Relaxed surfaces of NaLiZnGa2Te5 (P212121)

Miller indices refer to the conventional cell with roughly a = 10.4 Å, b = 10.4 Å, c = 10.4 Å. A slab's termination, or an adsorbate's site, needn't be the most stable one. Unless it was free, the lattice is the bulk crystal's, which may come from another functional.

A (111) slab (16 Ga, 8 Li, 8 Na, 40 Te and 8 Zn atoms), relaxed in r2SCAN+rVV10 with the first 34 atoms held:
80
Lattice="14.7561 0 0 7.3307 12.8163 0 0 0 26.1173" pbc="T T F"
Zn 13.5 2.135 10.9
Ga 6.106 10.656 10.899
Ga 9.732 12.769 10.918
Te 11.006 1.059 11.21
Te 2.722 2.6 11.226
Te 8.179 9.003 11.219
Zn 12.158 9.153 11.766
Ga 16.424 10.315 11.802
Ga 15.354 6.053 11.867
Te 22.031 12.8 11.935
Te 13.589 4.242 12.421
Na 7.288 4.281 12.371
Te 18.916 9.681 12.367
Te 11.504 11.598 12.385
Li 6.061 0.684 12.591
Li 10.998 4.905 12.586
Li 4.84 7.072 12.562
Te 14.652 8.499 12.675
Te 10.957 7.453 13.443
Te 17.429 5.787 13.499
Te 15.56 12.185 13.484
Ga 10.303 0.995 13.785
Ga 8.5 8.4 13.814
Zn 3.072 3.172 13.876
Te 5.528 2.54 14.45
Te 9.651 3.455 14.428
Te 6.728 6.624 14.422
Li 21.99 12.747 14.623
Te 15.911 2.198 15.346
Na 10.945 12.739 15.283
Te 19.399 12.679 15.303
Na 12.881 3.109 15.364
Na 20.108 9.526 15.376
Te 8.581 10.524 15.367
Te 3.553 3.091 7.411
Te 8.171 8.081 7.392
Te 10.211 1.595 7.45
Te 13.913 2.465 8.37
Te 20.297 10.86 8.426
Te 9.855 12.149 8.415
Ga 16.189 3.503 8.816
Ga 9.663 9.587 8.766
Zn 18.203 12.299 8.751
Na 12.634 5.22 9.11
Na 18.464 8.404 9.093
Na 12.906 11.689 9.193
Te 11.958 8.42 9.307
Te 16.012 10.795 9.324
Te 16.034 6.146 9.383
Zn 7.812 6.627 9.47
Ga 9.26 2.498 9.623
Ga 4.846 3.425 9.612
Li 14.627 8.509 9.686
Te 6.756 1.723 10.189
Te 5.406 5.9 10.205
Te 9.689 4.975 10.262
Ga 16.715 6.755 15.835
Ga 12.085 7.59 15.801
Zn 15.08 11.08 15.81
Te 14.155 5.995 16.34
Te 17.06 9.32 16.326
Te 12.649 10.112 16.364
Ga 6.21 2.108 16.928
Zn 6.023 6.236 16.929
Ga 9.662 4.163 16.984
Zn 12.469 0.923 17.549
Te 3.507 5.533 17.545
Te 10.25 6.736 17.48
Te 7.952 0.257 17.555
Ga 1.82 1.289 17.578
Ga 7.466 10.394 17.633
Na 14.666 8.532 18.002
Te 7.269 4.207 18.141
Li 12.425 5.318 18.337
Li 18.491 8.127 18.27
Li 12.955 11.922 18.327
Te 4.112 1.354 18.604
Te 11.346 2.888 18.637
Te 6.404 8.396 18.659
Te 21.996 12.75 18.831

A (100) slab (8 Ga, 4 Li, 4 Na, 20 Te and 4 Zn atoms), relaxed in r2SCAN+rVV10:
40
Lattice="10.4006 0 0 0 10.4675 0 0 0 24.4344" pbc="T T F"
Te 4.834 9.795 7.387
Te 6.416 2.982 7.571
Zn 2.798 8.502 8.127
Te 3.09 5.924 8.188
Na 8.895 1.269 8.46
Te 7.142 7.062 8.609
Li 1.758 3.653 8.699
Ga 5.466 1.124 9.117
Te 0.513 9.33 9.05
Ga 7.49 4.574 9.295
Ga 4.889 6.732 9.874
Te 9.862 3.844 10.113
Te 3.217 1.985 10.268
Li 8.507 8.575 10.395
Na 1.186 6.487 10.798
Ga 2.085 10.176 10.927
Te 7.183 0.404 11.017
Te 5.771 4.698 11.485
Te 3.904 8.418 11.683
Zn 8.966 2.121 11.835
Zn 3.766 3.113 12.599
Te 9.105 7.283 12.752
Te 0.571 0.536 12.949
Te 1.983 4.83 13.417
Ga 7.285 5.526 13.508
Na 6.386 9.215 13.636
Li 3.307 7.126 14.039
Te 8.417 3.249 14.166
Te 4.662 1.39 14.322
Ga 10.089 8.969 14.561
Ga 2.29 0.66 15.139
Ga 0.265 4.11 15.318
Te 5.714 6.372 15.384
Li 6.958 1.581 15.736
Te 1.941 8.639 15.826
Na 3.695 3.965 15.974
Te 8.291 9.777 16.247
Zn 7.999 7.199 16.308
Te 1.216 2.251 16.863
Te 10.035 5.907 17.048

A (012) slab (24 Ga, 12 Li, 12 Na, 60 Te and 12 Zn atoms), relaxed in r2SCAN+rVV10 with the first 46 atoms held:
120
Lattice="10.4797 0 0 0 23.2865 0 0 0 28.5935" pbc="T T F"
Te 0.625 18.856 11.643
Zn 4.807 2.147 11.832
Te 5.759 13.647 11.833
Te 0.519 4.874 12.085
Zn 10.047 16.374 12.086
Te 5.865 22.952 12.275
Na 9.139 7.498 12.481
Ga 3.878 21.165 12.521
Na 1.341 1.631 12.571
Te 6.52 9.575 12.657
Te 9.854 12.432 12.84
Te 1.923 15.36 12.838
Li 8.753 3.809 13.149
Te 4.721 18.771 13.219
Zn 5.672 7.212 13.335
Li 1.727 9.26 13.885
Te 8.557 20.599 13.996
Te 2.075 22.215 14.043
Te 3.96 3.01 14.134
Ga 2.161 4.871 14.134
Te 8.404 16.36 14.108
Ga 8.319 10.684 14.151
Ga 6.602 14.513 14.172
Ga 1.362 13.299 14.422
Ga 3.079 17.128 14.443
Te 9.2 1.515 14.46
Te 3.165 11.451 14.485
Ga 7.4 22.941 14.46
Te 7.315 5.597 14.551
Te 3.317 7.213 14.597
Li 6.967 18.551 14.708
Zn 0.433 20.6 15.259
Li 3.513 0.716 15.445
Te 9.961 9.041 15.374
Te 7.163 12.452 15.755
Te 4.615 15.38 15.753
Te 1.28 18.237 15.937
Na 6.581 2.894 16.023
Ga 9.117 6.647 16.072
Na 3.899 20.314 16.113
Te 0.625 4.86 16.318
Zn 4.807 11.437 16.507
Te 5.759 22.938 16.508
Zn 10.047 2.378 16.761
Te 0.519 14.165 16.76
Te 5.865 8.956 16.95
Te 0.65 19.167 7.298
Te 5.768 13.803 7.75
Te 6.712 0.277 7.818
Na 1.301 15.919 7.884
Na 8.981 21.313 7.854
Te 2.022 6.04 8.097
Te 10.145 2.998 8.164
Zn 9.968 5.588 8.455
Te 4.7 9.521 8.455
Ga 4.126 12.054 8.521
Te 7.976 7.05 8.867
Te 8.693 11.327 9.005
Te 3.892 17.065 9.081
Li 9.386 18.183 9.088
Li 1.757 0.043 9.262
Ga 8.379 1.407 9.382
Te 1.966 12.981 9.403
Ga 2.152 18.885 9.357
Zn 5.922 21.845 9.577
Te 3.375 2.149 9.695
Ga 3.008 7.95 9.707
Ga 1.625 3.998 9.808
Ga 7.482 13.476 9.769
Te 9.148 15.539 9.764
Te 3.353 21.286 9.934
Li 7.034 9.54 10.01
Te 7.24 19.651 9.975
Ga 6.548 5.378 10.051
Zn 0.267 11.314 10.554
Li 3.548 14.899 10.638
Te 9.973 23.066 10.707
Te 7.188 3.117 11.095
Na 6.369 16.806 11.082
Te 4.403 6.119 11.189
Te 1.231 8.963 11.247
Ga 9.153 20.604 11.408
Na 3.831 11.052 11.575
Na 9.071 16.76 17.018
Ga 3.914 7.208 17.185
Te 6.471 18.849 17.347
Te 9.643 21.693 17.404
Te 1.948 1.408 17.499
Na 1.129 11.006 17.511
Te 4.733 4.746 17.887
Li 8.788 12.913 17.955
Zn 5.506 16.498 18.039
Ga 1.308 22.434 18.542
Te 2 8.161 18.619
Li 1.795 18.272 18.584
Te 8.593 6.526 18.66
Ga 6.864 0.528 18.785
Te 3.908 12.273 18.829
Ga 2.242 14.336 18.824
Te 8.615 2.376 18.899
Ga 8.247 19.862 18.886
Zn 0.682 5.966 19.016
Ga 3.139 3.118 19.211
Ga 7.392 8.926 19.236
Te 7.206 14.831 19.191
Li 6.997 4.482 19.332
Li 4.147 9.629 19.506
Te 9.132 10.746 19.512
Te 3.454 16.485 19.588
Te 2.736 20.761 19.726
Ga 9.365 15.758 20.073
Te 9.939 18.291 20.139
Zn 4.728 22.224 20.139
Te 4.905 1.527 20.429
Te 7.262 21.772 20.496
Na 3.741 6.499 20.74
Na 6.541 11.893 20.709
Te 1.473 4.249 20.775
Te 0.529 14.009 20.844
Te 5.889 8.645 21.296

A (010) slab (8 Ga, 4 Li, 4 Na, 20 Te and 4 Zn atoms), relaxed in r2SCAN+rVV10 with the first 20 atoms held:
40
Lattice="10.4675 0 0 0 10.4797 0 0 0 26.4776" pbc="T T F"
Ga 0.385 3.878 11.125
Te 5.715 6.52 11.233
Te 1.957 8.557 11.282
Li 6.954 1.727 11.504
Zn 3.084 0.433 11.85
Na 3.976 3.899 11.979
Te 8.383 9.961 11.977
Te 9.829 5.865 12.61
Te 1.272 2.075 12.746
Ga 6.552 8.319 12.895
Ga 1.318 7.4 13.582
Te 6.505 3.165 13.731
Te 4.595 9.854 13.867
Na 9.209 1.341 14.499
Te 3.149 5.759 14.501
Zn 8.318 4.807 14.628
Li 1.72 3.513 14.974
Te 7.19 7.163 15.196
Te 0.482 9.2 15.245
Ga 5.619 1.362 15.353
Te 5.622 5.024 7.548
Te 9.142 7.314 8.505
Ga 4.179 3.487 8.872
Te 1.967 4.721 9.232
Na 6.756 9.067 9.348
Zn 7.512 5.424 9.43
Li 3.593 6.85 9.585
Te 4.718 1.195 9.94
Te 8.675 3.152 9.91
Ga 9.834 8.092 10.803
Ga 4.6 7.627 15.675
Te 9.952 4.045 16.538
Te 3.442 2.088 16.568
Li 8.827 8.87 16.893
Zn 2.278 10.296 17.048
Na 1.522 6.652 17.129
Te 7.201 0.519 17.245
Ga 9.413 1.753 17.606
Te 3.908 8.406 17.972
Te 0.388 0.216 18.93

A (111) slab (32 Ga, 16 Li, 16 Na, 80 Te and 16 Zn atoms), relaxed in r2SCAN+rVV10 with the first 56 atoms held:
160
Lattice="14.7647 0 0 0.1118 25.6176 0 0 0 26.9418" pbc="T T F"
Ga 9.782 3.674 11.802
Zn 6.655 6.8 11.766
Ga 2.456 16.482 11.802
Zn 14.093 19.609 11.766
Te 14.722 0.04 11.935
Ga 5.551 2.486 11.867
Te 7.396 12.849 11.935
Ga 12.989 15.295 11.867
Te 10.469 1.196 12.367
Te 3.103 3.119 12.421
Te 8.453 8.581 12.385
Na 14.773 8.609 12.371
Te 3.143 14.004 12.367
Te 10.541 15.928 12.421
Te 1.126 21.39 12.385
Na 7.446 21.417 12.371
Li 2.392 5.697 12.586
Li 11.042 7.887 12.591
Li 1.215 12.118 12.562
Li 9.83 18.506 12.586
Li 3.715 20.696 12.591
Li 8.654 24.927 12.562
Te 7.325 4.31 12.675
Te 14.764 17.119 12.675
Te 4.583 6.998 13.443
Te 12.021 19.806 13.443
Te 6.351 0.554 13.499
Te 10.976 5.352 13.484
Te 13.789 13.362 13.499
Te 3.65 18.161 13.484
Ga 13.417 4.359 13.785
Ga 4.185 9.601 13.814
Ga 6.091 17.168 13.785
Ga 11.624 22.409 13.814
Zn 11.717 11.717 13.876
Zn 4.39 24.526 13.876
Te 0.465 6.147 14.428
Te 12.387 9.271 14.45
Te 1.764 10.257 14.422
Te 7.903 18.955 14.428
Te 5.061 22.08 14.45
Te 9.202 23.066 14.422
Li 14.657 0.05 14.623
Li 7.33 12.859 14.623
Te 2.481 0.089 15.346
Te 13.311 2.265 15.303
Na 9.166 9.634 15.283
Te 9.919 12.898 15.346
Te 5.985 15.074 15.303
Na 1.839 22.442 15.283
Na 10.926 0.084 15.376
Na 1.768 3.172 15.364
Te 6.069 10.586 15.367
Na 3.599 12.893 15.376
Na 9.206 15.981 15.364
Te 13.508 23.395 15.367
Te 3.712 9.715 7.273
Te 11.931 11.202 7.291
Te 4.642 24.025 7.267
Te 1.791 1.779 8.272
Te 9.24 14.609 8.27
Te 0.3 23.055 8.328
Te 12.152 0.593 8.377
Te 7.99 10.28 8.354
Te 4.851 13.46 8.369
Ga 12.601 21.948 8.693
Ga 3.817 0.33 8.836
Ga 5.666 9.207 8.819
Ga 11.267 13.167 8.827
Na 1.766 13.655 9.133
Na 9.053 0.937 9.183
Na 3.602 4.187 9.199
Na 11.114 16.947 9.222
Na 1.575 20.315 9.238
Te 9.916 4.315 9.259
Te 5.851 6.602 9.297
Na 8.98 7.445 9.293
Te 2.615 17.158 9.28
Te 13.269 19.358 9.295
Te 5.967 1.89 9.363
Zn 2.289 9.388 9.361
Te 13.439 14.668 9.377
Zn 10.14 22.132 9.434
Zn 12.015 2.857 9.466
Ga 12.803 10.271 9.513
Zn 4.739 15.719 9.47
Ga 5.622 23.101 9.45
Li 7.223 4.313 9.802
Li 14.668 17.112 9.78
Te 1.908 6.81 10.047
Te 12.222 7.711 9.99
Te 9.476 19.572 9.962
Te 4.987 20.556 9.999
Te 8.1 23.698 10.068
Ga 14.259 6.216 10.222
Te 0.424 10.955 10.238
Ga 7.031 19.073 10.186
Zn 1.378 2.003 10.783
Ga 8.537 10.675 10.837
Ga 4.967 12.761 10.832
Zn 8.807 14.826 10.781
Ga 1.097 23.444 10.759
Ga 12.407 25.593 10.862
Te 13.929 3.769 11.078
Te 11.062 11.607 11.149
Te 6.654 16.634 11.091
Te 3.733 24.346 11.093
Te 4.386 10.186 11.155
Te 11.943 23.045 11.3
Ga 5.334 6.184 15.834
Ga 14.068 14.679 15.809
Ga 12.83 19.106 15.829
Ga 6.749 1.698 15.889
Zn 9.821 5.15 15.895
Zn 2.513 17.926 15.901
Te 7.826 6.847 16.197
Te 12.284 16.541 16.217
Te 0.574 19.688 16.156
Te 9.174 2.604 16.291
Te 4.883 3.616 16.379
Te 1.75 15.419 16.368
Ga 12.248 8.406 16.936
Ga 4.968 21.19 16.94
Ga 1.021 6.424 17.044
Zn 1.988 9.781 17.032
Ga 8.64 19.372 16.995
Zn 8.502 23.543 17
Te 11.789 5.904 17.383
Te 3.537 7.356 17.439
Te 4.425 18.712 17.439
Te 13.602 12.701 17.546
Te 11.16 20.165 17.541
Te 6.483 25.316 17.468
Zn 14.611 2.223 17.551
Zn 7.218 15.152 17.561
Ga 2.159 24.709 17.651
Ga 9.833 12.167 17.846
Ga 12.465 22.715 17.768
Ga 5.633 10.809 18.039
Na 7.462 4.463 18.069
Te 14.662 8.563 18.109
Na 14.749 17.425 18.105
Te 7.34 21.392 18.09
Li 8.767 0.727 18.228
Li 1.383 13.589 18.343
Te 10.475 9.704 18.403
Te 3.163 11.638 18.374
Te 10.562 24.329 18.406
Li 3.443 4.745 18.46
Li 8.241 8.239 18.471
Li 10.917 16.127 18.496
Te 8.446 17.172 18.487
Li 1.108 21.015 18.475
Te 3.301 22.605 18.503
Te 0.824 4.325 18.574
Te 0.025 0.009 18.814
Te 7.403 12.843 18.757
Te 11.623 13.582 19.242
Te 6.078 8.984 19.691
Te 13.727 21.79 19.721

A (032) slab (32 Ga, 16 Li, 16 Na, 80 Te and 16 Zn atoms), relaxed in r2SCAN+rVV10 with the first 58 atoms held:
160
Lattice="10.4797 0 0 0 37.6671 0 0 0 26.3106" pbc="T T F"
Zn 10.047 26.381 11.017
Te 0.519 7.672 11.087
Te 1.923 25.128 11.166
Te 9.2 3.578 11.481
Li 8.753 6.22 11.482
Li 6.967 12.499 11.484
Ga 1.362 22.552 11.517
Te 3.317 31.652 11.538
Te 5.865 17.527 11.556
Li 3.513 2.395 11.939
Te 3.96 5.038 11.94
Te 8.557 14.63 11.882
Ga 6.602 23.731 11.903
Te 0.625 28.755 11.864
Li 1.727 33.783 11.937
Te 5.759 0.943 12.333
Te 7.163 21.155 12.254
Te 1.28 11.616 12.394
Zn 4.807 19.901 12.404
Ga 9.117 30.429 12.537
Te 9.854 37.055 12.604
Na 9.139 9.754 12.733
Te 2.075 16.01 12.725
Na 1.341 19.087 12.789
Te 8.404 25.365 12.765
Ga 2.161 6.653 12.864
Ga 8.319 34.887 12.874
Zn 0.433 14.004 12.978
Te 9.961 32.853 13.12
Te 4.721 27.899 13.191
Zn 5.672 9.082 13.333
Ga 7.4 16.433 13.447
Ga 3.079 25.866 13.436
Na 6.581 3.999 13.522
Te 3.165 35.387 13.546
Te 7.315 7.076 13.586
Na 3.899 13.332 13.578
Te 4.615 23.698 13.706
Ga 3.878 30.324 13.773
Zn 10.047 3.185 13.907
Te 6.52 11.469 13.917
Te 0.519 22.143 13.977
Te 1.923 1.931 14.056
Te 3.317 8.455 14.429
Te 9.2 18.048 14.371
Li 8.753 20.69 14.372
Li 6.967 26.969 14.374
Te 5.865 31.997 14.446
Ga 1.362 37.022 14.408
Ga 6.602 0.534 14.793
Te 0.625 5.558 14.754
Li 1.727 10.586 14.827
Li 3.513 16.866 14.829
Te 3.96 19.508 14.83
Te 8.557 29.1 14.772
Te 7.163 35.625 15.145
Te 5.759 15.413 15.224
Zn 4.807 34.371 15.294
Te 4.699 36.877 7.216
Te 7.559 15.883 7.661
Te 3.095 6.342 7.777
Na 6.244 13.227 7.791
Te 6.888 20.042 7.85
Te 5.21 32.857 7.816
Te 0.559 31.008 8.066
Te 2.042 10.614 8.212
Ga 3.587 34.705 8.178
Te 3.46 17.027 8.411
Na 4.698 21.939 8.408
Te 9.544 26.549 8.375
Li 6.958 35.687 8.433
Ga 4.093 1.25 8.597
Zn 5.985 17.715 8.591
Te 5.913 3.058 8.693
Li 1.844 26.584 8.678
Te 3.785 28.312 8.692
Te 8.672 0.194 8.775
Te 0.787 14.337 8.902
Te 7.278 6.559 9.067
Zn 10.444 11.971 9.089
Li 1.725 18.932 9.118
Ga 2.392 8.213 9.313
Ga 8.558 24.423 9.309
Te 8.018 11.124 9.426
Li 9.541 29.307 9.409
Zn 4.848 5.427 9.497
Te 10.035 22.279 9.497
Te 5.991 24.464 9.482
Te 1.409 34.861 9.451
Ga 6.765 8.909 9.562
Ga 9.235 15.846 9.57
Ga 2.133 29.94 9.738
Na 1.331 4.667 9.825
Na 9.236 32.723 9.818
Te 1.972 1.59 9.875
Ga 8.268 20.26 9.973
Zn 0.331 37.164 10.071
Ga 3.016 11.636 10.435
Te 4.732 13.541 10.431
Te 9.945 18.286 10.386
Na 6.067 27.484 10.428
Zn 5.609 32.223 10.413
Ga 7.561 1.751 10.501
Te 3.052 20.78 10.642
Ga 3.748 16.003 10.747
Te 7.316 30.24 10.688
Te 4.517 9.322 10.852
Te 6.693 34.594 10.906
Na 4.084 36.418 10.874
Na 9.324 24.334 15.437
Te 1.453 26.159 15.405
Te 9.757 13.764 15.458
Ga 8.988 7.083 15.563
Te 2.076 30.513 15.622
Te 8.292 2.306 15.669
Ga 2.321 21.334 15.81
Te 4.705 4.799 15.925
Te 9.972 9.544 15.88
Ga 8.255 11.45 15.876
Zn 0.369 28.529 15.898
Na 0.828 33.269 15.882
Zn 5.57 23.589 16.24
Ga 3.028 2.826 16.338
Te 7.212 21.496 16.436
Na 6.571 18.419 16.486
Na 3.997 28.03 16.493
Ga 7.373 30.812 16.573
Ga 3.995 7.24 16.74
Ga 1.525 14.177 16.748
Te 4.796 0.807 16.813
Zn 10.088 17.659 16.814
Te 0.751 36.289 16.829
Te 2.778 11.962 16.884
Te 6.649 25.892 16.859
Li 4.301 31.445 16.902
Ga 7.632 14.872 16.997
Ga 3.319 36.329 17.002
Li 6.965 4.153 17.192
Zn 5.204 11.114 17.222
Te 2.038 16.526 17.244
Te 6.027 8.748 17.409
Te 3.432 22.891 17.535
Te 0.673 20.027 17.618
Te 9.025 32.441 17.619
Li 7.084 34.169 17.633
Zn 0.745 5.37 17.72
Ga 9.332 21.835 17.713
Na 9.938 1.147 17.903
Te 8.7 6.058 17.9
Li 1.718 25.065 17.877
Te 4.305 34.203 17.936
Te 7.281 12.471 18.099
Ga 8.827 26.047 18.132
Te 5.799 29.745 18.245
Te 1.648 3.044 18.461
Na 1.005 9.859 18.519
Te 8.335 16.744 18.533
Te 10.45 27.896 18.494
Te 2.32 7.203 18.65
Te 9.939 23.876 19.095

A (102) slab (24 Ga, 12 Li, 12 Na, 60 Te and 12 Zn atoms), relaxed in r2SCAN+rVV10 with the first 62 atoms held:
120
Lattice="10.4006 0 0 0 23.4278 0 0 0 30.5469" pbc="T T F"
Zn 9.012 20.077 11.773
Te 9.139 7.483 12.14
Te 4.572 13.197 12.092
Ga 3.086 15.432 12.12
Te 4.708 17.441 12.108
Te 0.492 11.617 12.174
Li 3.466 6.239 12.354
Li 8.666 10.13 12.414
Ga 8.287 0.937 12.649
Te 5.693 4.752 12.595
Te 3.939 8.887 12.629
Te 9.772 3.172 12.676
Te 9.908 22.356 12.66
Zn 3.811 19.72 12.995
Li 6.935 16.355 13.152
Te 3.195 1.398 13.387
Ga 2.114 10.401 13.772
Te 8.444 18.473 13.834
Te 5.829 21.342 13.875
Te 1.262 15.437 14.017
Na 9.14 13.404 14.109
Na 6.461 7.592 14.199
Zn 1.389 2.901 14.5
Te 1.957 5.512 14.457
Ga 10.057 6.832 14.512
Ga 5.544 12.697 14.529
Te 7.206 10.714 14.584
Ga 4.857 0.162 14.939
Ga 0.343 17.724 14.922
Te 2.006 19.707 14.866
Te 7.157 1.482 14.994
Zn 6.589 4.093 14.95
Na 3.94 17.017 15.342
Na 1.26 22.829 15.252
Te 6.462 14.985 15.433
Te 0.629 9.08 15.576
Te 3.243 11.948 15.617
Ga 7.314 20.021 15.678
Te 8.395 5.596 16.064
Li 1.735 14.066 16.299
Zn 9.012 10.701 16.455
Te 4.572 3.821 16.775
Ga 3.086 6.057 16.802
Te 4.708 8.065 16.79
Te 9.139 21.535 16.822
Te 0.492 2.241 16.856
Li 3.466 20.291 17.036
Li 8.666 0.755 17.097
Te 9.908 12.981 17.343
Ga 8.287 14.989 17.331
Te 5.693 18.805 17.277
Te 3.939 22.939 17.311
Te 9.772 17.224 17.358
Zn 3.811 10.345 17.678
Li 6.935 6.98 17.834
Te 3.195 15.45 18.069
Ga 2.114 1.025 18.455
Te 8.444 9.098 18.516
Te 5.829 11.966 18.557
Te 1.262 6.061 18.699
Na 9.14 4.029 18.791
Na 6.461 21.645 18.881
Te 4.674 3.637 7.244
Te 5.024 22.893 7.426
Ga 3.581 1.457 7.947
Li 6.86 2.394 8.386
Te 3.129 10.592 8.699
Zn 4.049 5.487 8.889
Te 8.578 4.491 8.971
Te 5.88 7.286 9.19
Te 1.381 1.366 9.303
Na 6.223 17.562 9.485
Te 7.478 20.284 9.62
Na 9.275 22.749 9.568
Te 2.053 14.876 9.738
Ga 5.521 21.991 9.936
Te 7.311 10.691 10.035
Ga 0.276 3.625 10.234
Te 1.927 5.656 10.238
Ga 4.924 9.581 10.259
Zn 2.277 12.286 10.407
Na 1.253 8.797 10.503
Ga 10.393 16.208 10.623
Te 6.592 0.92 10.67
Zn 6.897 13.001 10.816
Te 0.643 18.597 10.754
Te 3.279 21.09 10.796
Na 4.012 2.885 10.883
Ga 7.401 5.834 10.928
Te 8.006 15.302 10.892
Li 1.903 23.222 11.615
Zn 7.558 18.128 18.871
Ga 10.233 20.963 19.141
Te 7.138 1.275 19.243
Ga 5.47 3.302 19.224
Te 2.057 19.637 19.313
Ga 5.019 14.184 19.471
Ga 0.291 8.359 19.604
Te 2.006 10.32 19.551
Te 7.215 15.601 19.669
Na 3.919 7.765 19.941
Zn 0.158 18.047 19.944
Te 6.467 5.57 20.201
Na 0.434 12.759 20.264
Te 0.666 23.167 20.337
Te 3.337 2.411 20.4
Ga 2.358 15.373 20.507
Zn 9.225 1.533 20.631
Ga 7.236 10.542 20.596
Te 8.489 19.707 20.697
Li 1.718 4.549 20.954
Li 4.134 11.114 21.152
Ga 8.694 5.615 21.504
Te 0.319 16.182 21.684
Li 8.471 14.435 21.775
Te 4.002 14.018 21.873
Te 5.67 9.109 21.969
Te 10.086 7.651 22.071
Te 8.757 11.883 22.125
Te 9.885 3.458 22.169
